Relaxed structures: Fddd Sc2S3(001) on Fd-3m Ca2Nb2O7(110)

2 cells of Sc2S3(001) on 1 of Ca2Nb2O7(110), with [100] along [1-10]; the film is strained by +0.3% and −0.3% in the plane and +0.2% along its normal. The learned potential PET-MAD placed the film on the substrate, for up to three pairs of terminations. DFT then relaxed up to 6 Å on each side of the interface, with the rest of the substrate held and the rest of the film rigid, and the same atoms of each slab alone.

The interface (20 Ca, 20 Nb, 70 O, 48 S and 32 Sc atoms), relaxed in r2SCAN+rVV10:
190
Lattice="7.3645 0 0 0 10.415 0 0 0 56" pbc="T T F"
O 1.492 2.868 7.372
O 5.863 2.868 7.38
Nb 7.36 3.786 7.872
Ca 3.673 4.006 7.928
O 1.39 5.416 8.141
O 5.986 5.421 8.141
O 3.684 6.147 9.329
Ca 1.875 1.319 9.581
Ca 5.483 1.318 9.583
O 0 7.291 9.604
O 3.681 10.117 9.64
O 3.678 2.783 9.65
O 0.001 3.284 9.682
Nb 1.745 6.417 9.696
Nb 5.614 6.416 9.698
O 7.363 0.307 9.85
O 2.253 7.931 10.853
O 5.115 7.932 10.855
O 1.471 5.232 11.089
O 5.891 5.231 11.089
Nb 3.682 9.238 11.234
Ca 0.001 9.172 11.391
Nb 0 3.808 11.572
Ca 3.682 3.805 11.614
O 2.259 0.065 11.909
O 5.102 0.066 11.912
O 1.462 2.675 11.884
O 5.9 2.676 11.882
O 0 0.596 13.316
Nb 1.841 1.302 13.316
Nb 5.523 1.302 13.316
O 3.682 2.008 13.316
O 0 4.612 13.316
O 3.682 5.207 13.316
Ca 1.841 6.509 13.316
Ca 5.523 6.509 13.316
O 0 7.811 13.316
O 3.682 8.407 13.316
O 2.262 0 14.736
O 5.102 0 14.736
O 1.42 2.604 14.736
O 5.945 2.604 14.736
Nb 0 3.906 15.157
Ca 3.682 3.906 15.157
Ca 0 9.113 15.157
Nb 3.682 9.113 15.157
O 1.42 5.207 15.579
O 5.945 5.207 15.579
O 2.262 7.811 15.579
O 5.102 7.811 15.579
O 0 0 16.999
Ca 1.841 1.302 16.999
Ca 5.523 1.302 16.999
O 3.682 2.604 16.999
O 0 3.2 16.999
O 3.682 5.803 16.999
Nb 1.841 6.509 16.999
Nb 5.523 6.509 16.999
O 0 7.215 16.999
O 3.682 9.819 16.999
O 1.42 5.207 18.418
O 5.945 5.207 18.418
O 2.262 7.811 18.418
O 5.102 7.811 18.418
Nb 0 3.906 18.84
Ca 3.682 3.906 18.84
Ca 0 9.113 18.84
Nb 3.682 9.113 18.84
O 2.262 0 19.261
O 5.102 0 19.261
O 1.42 2.604 19.261
O 5.945 2.604 19.261
Nb 5.572 1.224 20.647
Nb 1.93 1.269 20.645
O 3.684 5.257 20.646
Ca 1.892 6.642 20.631
Ca 5.476 6.642 20.625
O 0.015 0.629 20.666
O 3.694 2.055 20.651
O 0.007 4.662 20.688
O 0.001 7.871 20.712
O 3.684 8.485 20.666
O 2.256 0.065 22.088
O 5.089 0.078 22.091
O 1.45 2.655 22.086
O 5.919 2.657 22.093
Ca 3.688 3.81 22.344
Nb 0.004 3.784 22.413
Ca 0.019 9.217 22.623
Nb 3.674 9.286 22.808
O 1.543 5.24 22.861
O 5.855 5.261 22.85
O 2.244 7.953 23.065
O 5.13 7.977 23.074
O 0 0.362 24.141
Nb 1.79 6.433 24.221
Nb 5.627 6.464 24.208
O 0.009 3.418 24.328
O 3.676 2.816 24.36
O 0.022 7.271 24.376
O 3.671 10.124 24.403
Ca 1.846 1.371 24.546
Ca 5.504 1.362 24.502
O 3.694 6.289 24.661
O 5.896 5.376 25.738
O 1.466 5.349 25.757
Ca 3.822 4.128 26.057
Nb 0.012 3.98 26.178
O 5.963 2.8 26.718
O 1.225 2.701 26.794
Sc 7.193 2.138 28.372
S 3.539 9.922 28.444
S 7.184 10.102 28.488
S 7.253 4.88 28.59
S 3.509 5.054 28.588
Sc 3.523 7.518 28.795
Sc 1.679 10.119 30.215
S 1.626 2.282 30.259
S 5.417 2.261 30.256
Sc 5.38 4.833 30.295
Sc 5.371 10.111 30.257
Sc 1.691 4.831 30.368
S 1.708 7.469 30.391
S 5.351 7.497 30.381
Sc 7.208 2.246 32.138
S 7.177 4.814 32.108
S 3.579 4.932 32.128
S 3.48 10.052 32.085
S 7.253 10.136 32.078
Sc 3.534 7.511 32.224
S 1.639 2.237 34.031
S 5.423 2.325 34.031
Sc 5.374 4.883 33.974
S 5.321 7.444 34.031
S 1.741 7.532 34.031
Sc 1.692 10.091 33.974
Sc 3.531 2.28 35.769
S 3.591 4.882 35.82
S 7.158 4.884 35.821
Sc 7.213 7.488 35.769
S 3.476 10.092 35.821
S 7.273 10.09 35.82
Sc 7.213 2.28 35.871
Sc 3.53 7.487 35.871
S 1.743 2.237 37.611
S 5.315 2.327 37.61
S 5.425 7.444 37.611
S 1.633 7.534 37.61
Sc 5.374 4.886 37.666
Sc 1.691 10.093 37.666
Sc 3.532 2.28 39.498
Sc 7.215 7.487 39.498
S 3.587 4.838 39.555
S 7.156 4.931 39.555
S 7.27 10.046 39.555
S 3.473 10.139 39.555
S 1.749 2.278 41.345
S 5.319 2.279 41.343
Sc 1.689 4.882 41.291
S 1.637 7.487 41.343
S 5.432 7.486 41.345
Sc 5.371 10.089 41.291
Sc 5.372 4.883 41.397
Sc 1.69 10.091 41.397
S 3.477 4.84 43.133
S 7.264 4.928 43.135
S 7.159 10.047 43.133
S 3.582 10.135 43.135
Sc 3.534 2.28 43.189
Sc 7.216 7.487 43.189
Sc 1.69 4.883 44.956
Sc 5.372 10.09 44.956
S 5.332 2.224 45.068
S 1.73 2.338 45.068
S 1.65 7.431 45.068
S 5.412 7.545 45.068
S 3.526 4.895 46.806
S 7.215 4.869 46.807
S 3.533 10.076 46.807
S 7.209 10.102 46.806
Sc 3.528 2.28 46.933
Sc 7.211 2.28 46.902
Sc 3.529 7.487 46.902
Sc 7.21 7.487 46.933
Sc 1.689 4.884 48.409
Sc 5.371 10.091 48.409
S 5.382 2.105 48.678
S 1.675 2.454 48.677
S 1.7 7.312 48.678
S 5.357 7.662 48.677

The strained slab of Fddd Sc2S3(001) alone (48 S and 32 Sc atoms), relaxed in r2SCAN+rVV10:
80
Lattice="7.3645 0 0 0 10.415 0 0 0 33.6" pbc="T T F"
S 7.231 4.727 6.706
S 3.519 5.074 6.706
S 3.548 9.934 6.707
S 7.204 10.281 6.705
Sc 7.22 2.298 6.973
Sc 3.537 7.505 6.975
Sc 5.376 4.9 8.45
Sc 1.697 4.9 8.479
Sc 1.693 10.107 8.451
Sc 5.378 10.109 8.477
S 1.693 2.308 8.578
S 5.381 2.283 8.576
S 1.698 7.489 8.578
S 5.375 7.516 8.579
S 7.177 4.844 10.312
S 3.579 4.959 10.312
S 3.495 10.052 10.312
S 7.262 10.167 10.311
Sc 7.221 2.297 10.426
Sc 3.538 7.505 10.426
S 1.645 2.253 12.248
S 5.43 2.341 12.248
Sc 5.38 4.899 12.191
S 1.748 7.548 12.248
S 5.327 7.46 12.248
Sc 1.698 10.107 12.191
Sc 3.537 2.296 13.986
S 3.597 4.898 14.037
S 7.165 4.9 14.038
Sc 7.22 7.504 13.986
S 3.483 10.108 14.038
S 7.28 10.106 14.037
Sc 7.219 2.296 14.088
Sc 3.537 7.503 14.088
S 1.75 2.253 15.828
S 5.322 2.343 15.827
S 5.432 7.46 15.828
S 1.64 7.551 15.827
Sc 5.38 4.902 15.883
Sc 1.698 10.109 15.883
Sc 3.539 2.296 17.715
Sc 7.221 7.503 17.715
S 3.594 4.854 17.772
S 7.162 4.947 17.772
S 7.276 10.062 17.772
S 3.48 10.155 17.772
Sc 1.696 4.898 19.508
Sc 5.378 10.106 19.508
S 1.756 2.295 19.562
S 5.325 2.295 19.56
Sc 5.378 4.899 19.614
S 1.643 7.503 19.56
S 5.438 7.502 19.562
Sc 1.696 10.107 19.614
S 3.484 4.856 21.35
S 7.166 10.064 21.35
Sc 3.54 2.296 21.407
S 7.27 4.944 21.352
Sc 7.223 7.503 21.407
S 3.588 10.152 21.352
Sc 1.696 4.899 23.173
Sc 5.379 10.106 23.173
S 5.338 2.24 23.285
S 1.737 2.354 23.286
S 1.656 7.448 23.285
S 5.419 7.561 23.286
S 3.533 4.911 25.023
S 7.221 4.885 25.024
S 3.539 10.092 25.024
S 7.215 10.118 25.023
Sc 7.218 2.296 25.119
Sc 3.536 7.503 25.119
Sc 3.535 2.296 25.15
Sc 7.217 7.503 25.15
Sc 1.696 4.9 26.626
Sc 5.378 10.107 26.626
S 5.389 2.121 26.895
S 1.682 2.47 26.895
S 1.706 7.328 26.895
S 5.364 7.678 26.895
